Relaxed surfaces of Pr2Rh5B4 (Fmmm)

Miller indices refer to the conventional cell with roughly a = 5.5 Å, b = 10.0 Å, c = 11.4 Å. A slab's termination, or an adsorbate's site, needn't be the most stable one. Unless it was free, the lattice is the bulk crystal's, which may come from another functional.

A (010) slab (16 B, 8 Pr and 20 Rh atoms), relaxed in r2SCAN:
44
Lattice="5.4988 0 0 0 11.3015 0 0 0 25.5385" pbc="T T F"
Rh 2.749 5.651 7.843
Pr 0 3.989 7.893
Pr 0 7.313 7.893
B 2.749 4.211 9.275
B 2.749 7.09 9.275
B 0 1.376 9.685
B 0 9.926 9.685
Rh 1.4 2.802 10.195
Rh 4.098 2.802 10.195
Rh 1.4 8.499 10.195
Rh 4.098 8.499 10.195
Rh 1.363 5.651 10.253
Rh 4.136 5.651 10.253
Rh 1.376 0 10.408
Rh 4.123 0 10.408
B 0 4.164 11.085
B 0 7.137 11.085
B 2.749 1.499 11.198
B 2.749 9.802 11.198
Pr 2.749 3.998 12.75
Rh 0 5.651 12.696
Pr 2.749 7.303 12.75
Rh 2.749 0 12.842
Pr 0 1.653 12.789
Pr 0 9.649 12.789
B 0 4.152 14.34
B 0 7.15 14.34
B 2.749 1.486 14.453
B 2.749 9.815 14.453
Rh 1.373 5.651 15.131
Rh 4.126 5.651 15.131
Rh 1.386 0 15.286
Rh 4.113 0 15.286
Rh 1.349 2.848 15.343
Rh 4.15 2.848 15.343
Rh 1.349 8.453 15.343
Rh 4.15 8.453 15.343
B 2.749 4.275 15.854
B 2.749 7.026 15.854
B 0 1.44 16.263
B 0 9.862 16.263
Pr 2.749 1.662 17.645
Pr 2.749 9.64 17.645
Rh 0 0 17.695

A (010) slab with H added as an adsorbate (32 B, 1 H, 16 Pr and 40 Rh atoms), relaxed in r2SCAN with the first 50 atoms held:
89
Lattice="10.9977 0 0 0 11.3015 0 0 0 25.5385" pbc="T T F"
Pr 0 3.989 6.643
Pr 5.499 3.989 6.643
Rh 2.749 5.651 6.593
Rh 8.248 5.651 6.593
Pr 0 7.313 6.643
Pr 5.499 7.313 6.643
B 2.749 4.211 8.025
B 8.248 4.211 8.025
B 2.749 7.09 8.025
B 8.248 7.09 8.025
B 0 1.376 8.435
B 5.499 1.376 8.435
B 0 9.926 8.435
B 5.499 9.926 8.435
Rh 1.4 2.802 8.945
Rh 4.098 2.802 8.945
Rh 6.899 2.802 8.945
Rh 9.597 2.802 8.945
Rh 1.4 8.499 8.945
Rh 4.098 8.499 8.945
Rh 6.899 8.499 8.945
Rh 9.597 8.499 8.945
Rh 1.363 5.651 9.003
Rh 4.136 5.651 9.003
Rh 6.862 5.651 9.003
Rh 9.634 5.651 9.003
Rh 1.376 0 9.158
Rh 4.123 0 9.158
Rh 6.875 0 9.158
Rh 9.621 0 9.158
B 0 4.164 9.835
B 5.499 4.164 9.835
B 0 7.137 9.835
B 5.499 7.137 9.835
B 2.749 1.499 9.948
B 8.248 1.499 9.948
B 2.749 9.802 9.948
B 8.248 9.802 9.948
Rh 0 5.651 11.446
Rh 5.499 5.651 11.446
Pr 0 1.653 11.539
Pr 5.499 1.653 11.539
Pr 2.749 3.998 11.5
Pr 8.248 3.998 11.5
Pr 2.749 7.303 11.5
Pr 8.248 7.303 11.5
Pr 0 9.649 11.539
Pr 5.499 9.649 11.539
Rh 2.749 0 11.592
Rh 8.248 0 11.592
B 5.495 4.155 13.091
B 10.997 4.156 13.087
B 5.495 7.147 13.091
B 10.997 7.146 13.087
B 2.745 1.488 13.202
B 8.246 1.486 13.205
B 2.745 9.813 13.202
B 8.246 9.816 13.205
Rh 1.374 5.651 13.879
Rh 4.125 5.651 13.879
Rh 6.868 5.651 13.878
Rh 9.622 5.651 13.881
Rh 1.377 0 14.031
Rh 4.099 0 14.044
Rh 6.875 0 14.036
Rh 9.604 0 14.069
Rh 1.347 2.855 14.09
Rh 4.146 2.851 14.089
Rh 6.844 2.85 14.093
Rh 9.644 2.854 14.09
Rh 1.347 8.447 14.09
Rh 9.644 8.448 14.09
Rh 4.146 8.45 14.089
Rh 6.844 8.451 14.093
B 2.749 4.279 14.618
B 8.244 4.281 14.603
B 2.749 7.023 14.618
B 8.244 7.021 14.603
B 5.489 1.438 15.012
B 10.993 1.462 15.007
B 10.993 9.84 15.007
B 5.489 9.863 15.012
Rh 5.476 0 16.448
Rh 10.975 0 16.442
Pr 2.72 1.661 16.391
Pr 8.235 1.663 16.388
Pr 2.72 9.641 16.391
Pr 8.235 9.639 16.388
H 1.084 0 17.751

A (010) slab with H added as an adsorbate (32 B, 1 H, 16 Pr and 40 Rh atoms), relaxed in r2SCAN with the first 50 atoms held:
89
Lattice="10.9977 0 0 0 11.3015 0 0 0 25.5385" pbc="T T F"
Pr 0 3.989 6.643
Pr 5.499 3.989 6.643
Rh 2.749 5.651 6.593
Rh 8.248 5.651 6.593
Pr 0 7.313 6.643
Pr 5.499 7.313 6.643
B 2.749 4.211 8.025
B 8.248 4.211 8.025
B 2.749 7.09 8.025
B 8.248 7.09 8.025
B 0 1.376 8.435
B 5.499 1.376 8.435
B 0 9.926 8.435
B 5.499 9.926 8.435
Rh 1.4 2.802 8.945
Rh 4.098 2.802 8.945
Rh 6.899 2.802 8.945
Rh 9.597 2.802 8.945
Rh 1.4 8.499 8.945
Rh 4.098 8.499 8.945
Rh 6.899 8.499 8.945
Rh 9.597 8.499 8.945
Rh 1.363 5.651 9.003
Rh 4.136 5.651 9.003
Rh 6.862 5.651 9.003
Rh 9.634 5.651 9.003
Rh 1.376 0 9.158
Rh 4.123 0 9.158
Rh 6.875 0 9.158
Rh 9.621 0 9.158
B 0 4.164 9.835
B 5.499 4.164 9.835
B 0 7.137 9.835
B 5.499 7.137 9.835
B 2.749 1.499 9.948
B 8.248 1.499 9.948
B 2.749 9.802 9.948
B 8.248 9.802 9.948
Rh 0 5.651 11.446
Rh 5.499 5.651 11.446
Pr 0 1.653 11.539
Pr 5.499 1.653 11.539
Pr 2.749 3.998 11.5
Pr 8.248 3.998 11.5
Pr 2.749 7.303 11.5
Pr 8.248 7.303 11.5
Pr 0 9.649 11.539
Pr 5.499 9.649 11.539
Rh 2.749 0 11.592
Rh 8.248 0 11.592
B 0 4.159 13.084
B 5.499 4.153 13.096
B 0 7.143 13.082
B 5.499 7.15 13.096
B 2.743 1.485 13.209
B 8.254 1.485 13.209
B 2.743 9.817 13.209
B 8.254 9.817 13.209
Rh 1.377 5.651 13.88
Rh 4.129 5.651 13.878
Rh 6.868 5.651 13.878
Rh 9.621 5.651 13.88
Rh 4.108 0 14.045
Rh 6.89 0 14.045
Rh 1.378 0.001 14.053
Rh 9.619 0.001 14.053
Rh 4.15 2.848 14.096
Rh 6.848 2.848 14.096
Rh 1.349 2.857 14.09
Rh 9.648 2.857 14.09
Rh 1.35 8.445 14.089
Rh 9.648 8.445 14.089
Rh 4.149 8.453 14.097
Rh 6.848 8.453 14.097
B 2.753 4.282 14.611
B 8.245 4.282 14.611
B 2.753 7.02 14.613
B 8.245 7.02 14.613
B 5.499 1.432 15.014
B 0 1.485 15.022
B 0 9.815 15.021
B 5.499 9.87 15.013
Pr 2.712 1.668 16.386
Pr 8.285 1.668 16.386
Pr 2.706 9.632 16.388
Pr 8.291 9.632 16.388
Rh 0 11.295 16.449
Rh 5.499 -0.001 16.454
H 0 11.261 18.099

A (010) slab with O added as an adsorbate (32 B, 1 O, 16 Pr and 40 Rh atoms), relaxed in r2SCAN with the first 50 atoms held:
89
Lattice="10.9977 0 0 0 11.3015 0 0 0 25.5385" pbc="T T F"
Pr 0 3.989 6.643
Pr 5.499 3.989 6.643
Rh 2.749 5.651 6.593
Rh 8.248 5.651 6.593
Pr 0 7.313 6.643
Pr 5.499 7.313 6.643
B 2.749 4.211 8.025
B 8.248 4.211 8.025
B 2.749 7.09 8.025
B 8.248 7.09 8.025
B 0 1.376 8.435
B 5.499 1.376 8.435
B 0 9.926 8.435
B 5.499 9.926 8.435
Rh 1.4 2.802 8.945
Rh 4.098 2.802 8.945
Rh 6.899 2.802 8.945
Rh 9.597 2.802 8.945
Rh 1.4 8.499 8.945
Rh 4.098 8.499 8.945
Rh 6.899 8.499 8.945
Rh 9.597 8.499 8.945
Rh 1.363 5.651 9.003
Rh 4.136 5.651 9.003
Rh 6.862 5.651 9.003
Rh 9.634 5.651 9.003
Rh 1.376 0 9.158
Rh 4.123 0 9.158
Rh 6.875 0 9.158
Rh 9.621 0 9.158
B 0 4.164 9.835
B 5.499 4.164 9.835
B 0 7.137 9.835
B 5.499 7.137 9.835
B 2.749 1.499 9.948
B 8.248 1.499 9.948
B 2.749 9.802 9.948
B 8.248 9.802 9.948
Rh 0 5.651 11.446
Rh 5.499 5.651 11.446
Pr 0 1.653 11.539
Pr 5.499 1.653 11.539
Pr 2.749 3.998 11.5
Pr 8.248 3.998 11.5
Pr 2.749 7.303 11.5
Pr 8.248 7.303 11.5
Pr 0 9.649 11.539
Pr 5.499 9.649 11.539
Rh 2.749 0 11.592
Rh 8.248 0 11.592
B 5.487 4.142 13.105
B 0.014 4.158 13.084
B 0.014 7.143 13.084
B 5.487 7.159 13.105
B 2.763 1.482 13.216
B 8.263 1.493 13.19
B 2.763 9.819 13.216
B 8.263 9.809 13.19
Rh 1.385 5.651 13.886
Rh 4.132 5.651 13.892
Rh 6.872 5.651 13.88
Rh 9.633 5.651 13.881
Rh 4.161 0 13.979
Rh 9.646 0 13.995
Rh 1.421 0 14.078
Rh 6.929 0 14.057
Rh 1.356 2.846 14.071
Rh 4.157 2.833 14.115
Rh 6.862 2.854 14.084
Rh 9.66 2.853 14.074
Rh 6.862 8.448 14.084
Rh 9.66 8.449 14.074
Rh 1.356 8.456 14.071
Rh 4.157 8.468 14.115
B 2.756 4.261 14.6
B 8.257 4.282 14.594
B 2.756 7.041 14.6
B 8.257 7.019 14.594
B 5.522 1.431 14.98
B 10.995 1.46 15.017
B 10.995 9.842 15.017
B 5.522 9.87 14.98
Rh 5.559 0 16.415
Rh 10.943 0 16.435
Pr 8.29 1.668 16.376
Pr 8.29 9.634 16.376
Pr 2.595 1.701 16.547
Pr 2.595 9.6 16.547
O 3.72 0 17.471

A (010) slab with O added as an adsorbate (32 B, 1 O, 16 Pr and 40 Rh atoms), relaxed in r2SCAN with the first 50 atoms held:
89
Lattice="10.9977 0 0 0 11.3015 0 0 0 25.5385" pbc="T T F"
Pr 0 3.989 6.643
Pr 5.499 3.989 6.643
Rh 2.749 5.651 6.593
Rh 8.248 5.651 6.593
Pr 0 7.313 6.643
Pr 5.499 7.313 6.643
B 2.749 4.211 8.025
B 8.248 4.211 8.025
B 2.749 7.09 8.025
B 8.248 7.09 8.025
B 0 1.376 8.435
B 5.499 1.376 8.435
B 0 9.926 8.435
B 5.499 9.926 8.435
Rh 1.4 2.802 8.945
Rh 4.098 2.802 8.945
Rh 6.899 2.802 8.945
Rh 9.597 2.802 8.945
Rh 1.4 8.499 8.945
Rh 4.098 8.499 8.945
Rh 6.899 8.499 8.945
Rh 9.597 8.499 8.945
Rh 1.363 5.651 9.003
Rh 4.136 5.651 9.003
Rh 6.862 5.651 9.003
Rh 9.634 5.651 9.003
Rh 1.376 0 9.158
Rh 4.123 0 9.158
Rh 6.875 0 9.158
Rh 9.621 0 9.158
B 0 4.164 9.835
B 5.499 4.164 9.835
B 0 7.137 9.835
B 5.499 7.137 9.835
B 2.749 1.499 9.948
B 8.248 1.499 9.948
B 2.749 9.802 9.948
B 8.248 9.802 9.948
Rh 0 5.651 11.446
Rh 5.499 5.651 11.446
Pr 0 1.653 11.539
Pr 5.499 1.653 11.539
Pr 2.749 3.998 11.5
Pr 8.248 3.998 11.5
Pr 2.749 7.303 11.5
Pr 8.248 7.303 11.5
Pr 0 9.649 11.539
Pr 5.499 9.649 11.539
Rh 2.749 0 11.592
Rh 8.248 0 11.592
B 0.038 4.159 13.106
B 5.461 4.159 13.106
B 0.032 7.132 13.126
B 5.467 7.132 13.126
B 2.749 1.508 13.195
B 8.248 1.491 13.191
B 2.75 9.815 13.204
B 8.248 9.813 13.203
Rh 6.87 5.649 13.875
Rh 9.626 5.649 13.874
Rh 1.396 5.659 13.855
Rh 4.103 5.659 13.855
Rh 1.387 0.004 14.03
Rh 4.112 0.003 14.029
Rh 6.886 0.002 14.019
Rh 9.611 0.002 14.018
Rh 1.355 2.839 14.055
Rh 4.144 2.839 14.055
Rh 6.85 2.853 14.073
Rh 9.647 2.853 14.073
Rh 1.355 8.462 14.101
Rh 4.144 8.462 14.101
Rh 6.844 8.45 14.091
Rh 9.653 8.45 14.091
B 8.248 4.274 14.592
B 2.749 7.021 14.613
B 8.248 7.024 14.587
B 0.027 1.456 14.964
B 5.472 1.456 14.964
B 5.501 9.877 15.008
B 10.996 9.877 15.008
B 2.75 4.284 15.115
Rh 5.528 0.035 16.426
Rh 10.969 0.035 16.426
Pr 8.248 1.68 16.364
O 2.749 4.118 16.426
Pr 8.248 9.637 16.378
Pr 2.749 9.737 16.365
Pr 2.75 1.833 16.508

A (010) slab with O2H added as an adsorbate (32 B, 1 H, 2 O, 16 Pr and 40 Rh atoms), relaxed in r2SCAN with the first 50 atoms held:
91
Lattice="10.9977 0 0 0 11.3015 0 0 0 25.5385" pbc="T T F"
Pr 0 3.989 6.643
Pr 5.499 3.989 6.643
Rh 2.749 5.651 6.593
Rh 8.248 5.651 6.593
Pr 0 7.313 6.643
Pr 5.499 7.313 6.643
B 2.749 4.211 8.025
B 8.248 4.211 8.025
B 2.749 7.09 8.025
B 8.248 7.09 8.025
B 0 1.376 8.435
B 5.499 1.376 8.435
B 0 9.926 8.435
B 5.499 9.926 8.435
Rh 1.4 2.802 8.945
Rh 4.098 2.802 8.945
Rh 6.899 2.802 8.945
Rh 9.597 2.802 8.945
Rh 1.4 8.499 8.945
Rh 4.098 8.499 8.945
Rh 6.899 8.499 8.945
Rh 9.597 8.499 8.945
Rh 1.363 5.651 9.003
Rh 4.136 5.651 9.003
Rh 6.862 5.651 9.003
Rh 9.634 5.651 9.003
Rh 1.376 0 9.158
Rh 4.123 0 9.158
Rh 6.875 0 9.158
Rh 9.621 0 9.158
B 0 4.164 9.835
B 5.499 4.164 9.835
B 0 7.137 9.835
B 5.499 7.137 9.835
B 2.749 1.499 9.948
B 8.248 1.499 9.948
B 2.749 9.802 9.948
B 8.248 9.802 9.948
Rh 0 5.651 11.446
Rh 5.499 5.651 11.446
Pr 0 1.653 11.539
Pr 5.499 1.653 11.539
Pr 2.749 3.998 11.5
Pr 8.248 3.998 11.5
Pr 2.749 7.303 11.5
Pr 8.248 7.303 11.5
Pr 0 9.649 11.539
Pr 5.499 9.649 11.539
Rh 2.749 0 11.592
Rh 8.248 0 11.592
B 5.549 4.121 13.142
B 10.972 4.162 13.083
B 5.535 7.167 13.112
B 10.977 7.153 13.11
B 2.77 1.485 13.176
B 8.23 1.502 13.21
B 2.754 9.801 13.184
B 8.257 9.806 13.226
Rh 1.385 5.658 13.88
Rh 4.148 5.655 13.876
Rh 6.885 5.666 13.89
Rh 9.632 5.664 13.94
Rh 1.403 -0.001 14.015
Rh 6.871 0.037 14.006
Rh 9.648 0.046 13.964
Rh 1.375 2.855 14.018
Rh 4.126 11.299 13.974
Rh 4.155 2.834 14.085
Rh 6.872 2.831 14.145
Rh 9.649 2.851 14.081
Rh 1.357 8.453 14.075
Rh 4.159 8.452 14.082
Rh 6.861 8.477 14.133
Rh 9.658 8.481 14.126
B 2.771 4.28 14.547
B 8.252 4.271 14.635
B 2.762 7.027 14.586
B 8.254 7.063 14.644
B 0.064 1.476 14.913
B 5.477 1.434 14.981
B 5.49 9.859 15.04
B 0.016 9.827 15.067
Pr 8.301 10.284 16.284
Rh 5.342 0.026 16.424
Rh 0.108 0.12 16.395
Pr 2.726 9.712 16.352
Pr 2.576 1.956 16.673
Pr 10.197 2.996 17.031
O 1.296 3.845 17.308
H 10.093 0.426 17.75
O 1.108 2.803 18.349

A (010) slab with O2H added as an adsorbate (32 B, 1 H, 2 O, 16 Pr and 40 Rh atoms), relaxed in r2SCAN with the first 50 atoms held:
91
Lattice="10.9977 0 0 0 11.3015 0 0 0 25.5385" pbc="T T F"
Pr 0 3.989 6.643
Pr 5.499 3.989 6.643
Rh 2.749 5.651 6.593
Rh 8.248 5.651 6.593
Pr 0 7.313 6.643
Pr 5.499 7.313 6.643
B 2.749 4.211 8.025
B 8.248 4.211 8.025
B 2.749 7.09 8.025
B 8.248 7.09 8.025
B 0 1.376 8.435
B 5.499 1.376 8.435
B 0 9.926 8.435
B 5.499 9.926 8.435
Rh 1.4 2.802 8.945
Rh 4.098 2.802 8.945
Rh 6.899 2.802 8.945
Rh 9.597 2.802 8.945
Rh 1.4 8.499 8.945
Rh 4.098 8.499 8.945
Rh 6.899 8.499 8.945
Rh 9.597 8.499 8.945
Rh 1.363 5.651 9.003
Rh 4.136 5.651 9.003
Rh 6.862 5.651 9.003
Rh 9.634 5.651 9.003
Rh 1.376 0 9.158
Rh 4.123 0 9.158
Rh 6.875 0 9.158
Rh 9.621 0 9.158
B 0 4.164 9.835
B 5.499 4.164 9.835
B 0 7.137 9.835
B 5.499 7.137 9.835
B 2.749 1.499 9.948
B 8.248 1.499 9.948
B 2.749 9.802 9.948
B 8.248 9.802 9.948
Rh 0 5.651 11.446
Rh 5.499 5.651 11.446
Pr 0 1.653 11.539
Pr 5.499 1.653 11.539
Pr 2.749 3.998 11.5
Pr 8.248 3.998 11.5
Pr 2.749 7.303 11.5
Pr 8.248 7.303 11.5
Pr 0 9.649 11.539
Pr 5.499 9.649 11.539
Rh 2.749 0 11.592
Rh 8.248 0 11.592
B 0.026 4.134 13.116
B 5.482 4.154 13.108
B 5.472 7.135 13.072
B 0.046 7.178 13.141
B 2.745 1.494 13.22
B 8.255 1.507 13.183
B 2.72 9.806 13.207
B 8.269 9.814 13.174
Rh 1.382 5.637 13.891
Rh 4.128 5.645 13.934
Rh 6.875 5.65 13.9
Rh 9.642 5.647 13.876
Rh 6.89 0.009 13.994
Rh 6.864 8.449 14.013
Rh 1.367 11.27 14.026
Rh 4.135 11.267 13.984
Rh 9.607 11.3 13.99
Rh 1.356 2.822 14.135
Rh 4.154 2.823 14.116
Rh 6.85 2.849 14.08
Rh 9.652 2.847 14.094
Rh 4.148 8.454 14.056
Rh 9.647 8.462 14.094
Rh 1.369 8.469 14.151
B 2.751 4.244 14.622
B 8.257 4.278 14.6
B 2.751 7.032 14.646
B 8.26 7.018 14.58
B 5.54 9.856 14.898
B 10.977 1.431 15.043
B 5.506 1.456 15.041
B 10.976 9.87 14.98
Pr 2.811 1.119 16.308
Pr 8.206 1.622 16.385
Rh 5.592 11.176 16.412
Rh 10.812 11.266 16.431
Pr 8.035 9.457 16.501
H 6.478 6.632 16.605
Pr 4.232 8.536 16.987
O 6.48 7.444 17.159
O 5.549 7.196 18.285

A (010) slab with O2H added as an adsorbate (32 B, 1 H, 2 O, 16 Pr and 40 Rh atoms), relaxed in r2SCAN with the first 50 atoms held:
91
Lattice="10.9977 0 0 0 11.3015 0 0 0 25.5385" pbc="T T F"
Pr 0 3.989 6.643
Pr 5.499 3.989 6.643
Rh 2.749 5.651 6.593
Rh 8.248 5.651 6.593
Pr 0 7.313 6.643
Pr 5.499 7.313 6.643
B 2.749 4.211 8.025
B 8.248 4.211 8.025
B 2.749 7.09 8.025
B 8.248 7.09 8.025
B 0 1.376 8.435
B 5.499 1.376 8.435
B 0 9.926 8.435
B 5.499 9.926 8.435
Rh 1.4 2.802 8.945
Rh 4.098 2.802 8.945
Rh 6.899 2.802 8.945
Rh 9.597 2.802 8.945
Rh 1.4 8.499 8.945
Rh 4.098 8.499 8.945
Rh 6.899 8.499 8.945
Rh 9.597 8.499 8.945
Rh 1.363 5.651 9.003
Rh 4.136 5.651 9.003
Rh 6.862 5.651 9.003
Rh 9.634 5.651 9.003
Rh 1.376 0 9.158
Rh 4.123 0 9.158
Rh 6.875 0 9.158
Rh 9.621 0 9.158
B 0 4.164 9.835
B 5.499 4.164 9.835
B 0 7.137 9.835
B 5.499 7.137 9.835
B 2.749 1.499 9.948
B 8.248 1.499 9.948
B 2.749 9.802 9.948
B 8.248 9.802 9.948
Rh 0 5.651 11.446
Rh 5.499 5.651 11.446
Pr 0 1.653 11.539
Pr 5.499 1.653 11.539
Pr 2.749 3.998 11.5
Pr 8.248 3.998 11.5
Pr 2.749 7.303 11.5
Pr 8.248 7.303 11.5
Pr 0 9.649 11.539
Pr 5.499 9.649 11.539
Rh 2.749 0 11.592
Rh 8.248 0 11.592
B 5.48 4.147 13.104
B 10.994 4.157 13.09
B 10.992 7.147 13.091
B 5.483 7.156 13.097
B 2.754 1.48 13.22
B 8.235 1.491 13.195
B 2.752 9.825 13.226
B 8.236 9.811 13.194
Rh 1.368 5.657 13.884
Rh 4.117 5.656 13.88
Rh 6.861 5.653 13.884
Rh 9.615 5.653 13.881
Rh 1.374 0.007 14.048
Rh 6.862 0.003 13.964
Rh 9.597 0 14.009
Rh 4.103 0.008 14.12
Rh 4.143 2.842 14.112
Rh 6.839 2.845 14.085
Rh 9.637 2.849 14.077
Rh 1.333 2.852 14.07
Rh 1.337 8.458 14.09
Rh 4.141 8.461 14.116
Rh 6.838 8.454 14.08
Rh 9.638 8.453 14.076
B 2.739 4.268 14.593
B 8.237 4.274 14.59
B 2.741 7.034 14.613
B 8.236 7.03 14.599
B 5.504 1.44 15.026
B 10.985 1.449 15.004
B 5.509 9.85 15.042
B 10.98 9.851 15.012
Pr 8.261 1.678 16.413
Pr 8.235 9.599 16.423
Pr 2.698 9.661 16.413
Rh 10.889 11.298 16.426
Rh 5.748 11.289 16.456
Pr 2.645 1.769 16.554
H 4.347 0.039 18.165
O 3.323 0.032 18.258
O 2.956 1.363 18.778

A (010) slab (32 B, 16 Pr and 40 Rh atoms), relaxed in r2SCAN with the first 50 atoms held:
88
Lattice="10.9977 0 0 0 11.3015 0 0 0 25.5385" pbc="T T F"
Pr 0 3.989 6.643
Pr 5.499 3.989 6.643
Rh 2.749 5.651 6.593
Rh 8.248 5.651 6.593
Pr 0 7.313 6.643
Pr 5.499 7.313 6.643
B 2.749 4.211 8.025
B 8.248 4.211 8.025
B 2.749 7.09 8.025
B 8.248 7.09 8.025
B 0 1.376 8.435
B 5.499 1.376 8.435
B 0 9.926 8.435
B 5.499 9.926 8.435
Rh 1.4 2.802 8.945
Rh 4.098 2.802 8.945
Rh 6.899 2.802 8.945
Rh 9.597 2.802 8.945
Rh 1.4 8.499 8.945
Rh 4.098 8.499 8.945
Rh 6.899 8.499 8.945
Rh 9.597 8.499 8.945
Rh 1.363 5.651 9.003
Rh 4.136 5.651 9.003
Rh 6.862 5.651 9.003
Rh 9.634 5.651 9.003
Rh 1.376 0 9.158
Rh 4.123 0 9.158
Rh 6.875 0 9.158
Rh 9.621 0 9.158
B 0 4.164 9.835
B 5.499 4.164 9.835
B 0 7.137 9.835
B 5.499 7.137 9.835
B 2.749 1.499 9.948
B 8.248 1.499 9.948
B 2.749 9.802 9.948
B 8.248 9.802 9.948
Rh 0 5.651 11.446
Rh 5.499 5.651 11.446
Pr 0 1.653 11.539
Pr 5.499 1.653 11.539
Pr 2.749 3.998 11.5
Pr 8.248 3.998 11.5
Pr 2.749 7.303 11.5
Pr 8.248 7.303 11.5
Pr 0 9.649 11.539
Pr 5.499 9.649 11.539
Rh 2.749 0 11.592
Rh 8.248 0 11.592
B -0.001 4.152 13.09
B 5.498 4.151 13.091
B 5.498 7.15 13.091
B 10.996 7.149 13.091
B 2.748 1.486 13.204
B 8.248 1.487 13.203
B 2.748 9.815 13.203
B 8.248 9.815 13.203
Rh 1.373 5.651 13.879
Rh 4.124 5.65 13.879
Rh 6.871 5.65 13.881
Rh 9.623 5.651 13.881
Rh 1.385 0 14.035
Rh 4.112 0 14.035
Rh 6.884 0.001 14.036
Rh 9.61 0.001 14.034
Rh 1.347 2.849 14.093
Rh 4.149 2.848 14.094
Rh 6.847 2.848 14.095
Rh 9.647 2.85 14.093
Rh 1.347 8.453 14.092
Rh 4.149 8.453 14.093
Rh 6.847 8.453 14.094
Rh 9.647 8.454 14.094
B 2.749 4.276 14.602
B 8.247 4.277 14.604
B 2.748 7.025 14.602
B 8.247 7.025 14.604
B 5.497 1.436 15.01
B 10.995 1.442 15.012
B 0.001 9.862 15.014
B 5.498 9.862 15.012
Rh 10.993 0.003 16.444
Pr 2.744 1.661 16.394
Pr 8.25 1.664 16.394
Pr 2.747 9.638 16.393
Pr 8.247 9.642 16.393
Rh 5.496 11.299 16.446

A (010) slab (16 B, 8 Pr and 20 Rh atoms), relaxed in RPBE:
44
Lattice="5.5513 0 0 0 11.4043 0 0 0 25.6591" pbc="T T F"
Rh 2.776 5.702 7.823
Pr 0 4.009 7.91
Pr 0 7.395 7.91
B 2.776 4.248 9.276
B 2.776 7.156 9.276
B 0 1.388 9.731
B 0 10.016 9.731
Rh 1.417 2.83 10.225
Rh 4.134 2.83 10.225
Rh 1.417 8.574 10.225
Rh 4.134 8.574 10.225
Rh 1.376 5.702 10.266
Rh 4.175 5.702 10.266
Rh 1.389 0 10.449
Rh 4.162 0 10.449
B 0 4.206 11.119
B 0 7.198 11.119
B 2.776 1.515 11.25
B 2.776 9.89 11.25
Rh 0 5.702 12.742
Pr 0 1.68 12.843
Pr 2.776 4.022 12.816
Pr 2.776 7.382 12.816
Pr 0 9.724 12.843
Rh 2.776 0 12.917
B 0 4.188 14.409
B 0 7.217 14.409
B 2.776 1.496 14.54
B 2.776 9.908 14.54
Rh 1.386 5.702 15.21
Rh 4.165 5.702 15.21
Rh 1.399 0 15.393
Rh 4.152 0 15.393
Rh 1.359 2.872 15.434
Rh 4.193 2.872 15.434
Rh 1.359 8.532 15.434
Rh 4.193 8.532 15.434
B 2.776 4.314 15.928
B 2.776 7.09 15.928
B 0 1.454 16.383
B 0 9.95 16.383
Pr 2.776 1.693 17.749
Pr 2.776 9.711 17.749
Rh 0 0 17.836

A (010) slab with N added as an adsorbate (16 B, 1 N, 8 Pr and 20 Rh atoms), relaxed in RPBE with the first 29 atoms held:
45
Lattice="5.5513 0 0 0 11.4043 0 0 0 25.6591" pbc="T T F"
Rh 2.776 5.702 6.573
Pr 0 4.009 6.66
Pr 0 7.395 6.66
B 2.776 4.248 8.026
B 2.776 7.156 8.026
B 0 1.388 8.481
B 0 10.016 8.481
Rh 1.417 2.83 8.975
Rh 4.134 2.83 8.975
Rh 1.376 5.702 9.016
Rh 4.175 5.702 9.016
Rh 1.417 8.574 8.975
Rh 4.134 8.574 8.975
Rh 1.389 0 9.199
Rh 4.162 0 9.199
B 0 4.206 9.869
B 0 7.198 9.869
B 2.776 1.515 10
B 2.776 9.89 10
Rh 0 5.702 11.492
Pr 0 1.68 11.593
Pr 2.776 4.022 11.566
Pr 2.776 7.382 11.566
Pr 0 9.724 11.593
Rh 2.776 0 11.667
B 0 4.188 13.159
B 0 7.217 13.159
B 2.776 1.496 13.29
B 2.776 9.908 13.29
Rh 1.396 5.702 13.965
Rh 4.175 5.702 13.97
Rh 4.191 0 14.063
Rh 1.368 2.876 14.15
Rh 1.368 8.529 14.15
Rh 1.436 0 14.175
Rh 4.195 2.861 14.185
Rh 4.195 8.543 14.185
B 2.786 4.301 14.67
B 2.786 7.103 14.67
B 0.008 1.451 15.075
B 0.008 9.954 15.075
Rh 5.45 0 16.535
Pr 2.61 1.725 16.662
Pr 2.61 9.679 16.662
N 3.804 0 17.569
